Relaxed structures from a DFT study of gaseous GeF4; name: germanium tetrafluoride

They can include metastable forms and fragments. An ion may have rearranged or come apart. Learned potentials proposed many of the starting structures.

The neutral form of GeF4 (4 F and 1 Ge atoms, singlet), relaxed in ωB97X-D3(BJ):
5
pbc="F F F"
Ge 0 0 0
F 1.235 -0.923 -0.706
F 0.508 1.612 0.135
F -0.355 -0.61 1.542
F -1.388 -0.078 -0.971

The cation of GeF4 (4 F and 1 Ge atoms, charge +1, doublet), relaxed in ωB97X-D3(BJ):
5
pbc="F F F"
Ge 0.237 0.094 -0.081
F 1.317 -0.945 -0.78
F 0.588 1.695 0.143
F -0.685 -0.633 1.262
F -1.457 -0.212 -0.545

The anion of GeF4 (4 F and 1 Ge atoms, charge -1, doublet), relaxed in ωB97X-D3(BJ):
5
pbc="F F F"
Ge -0.165 0.278 -0.132
F 1.11 -0.712 -0.86
F 0.988 1.568 0.504
F -0.387 -0.508 1.44
F -1.546 -0.626 -0.952
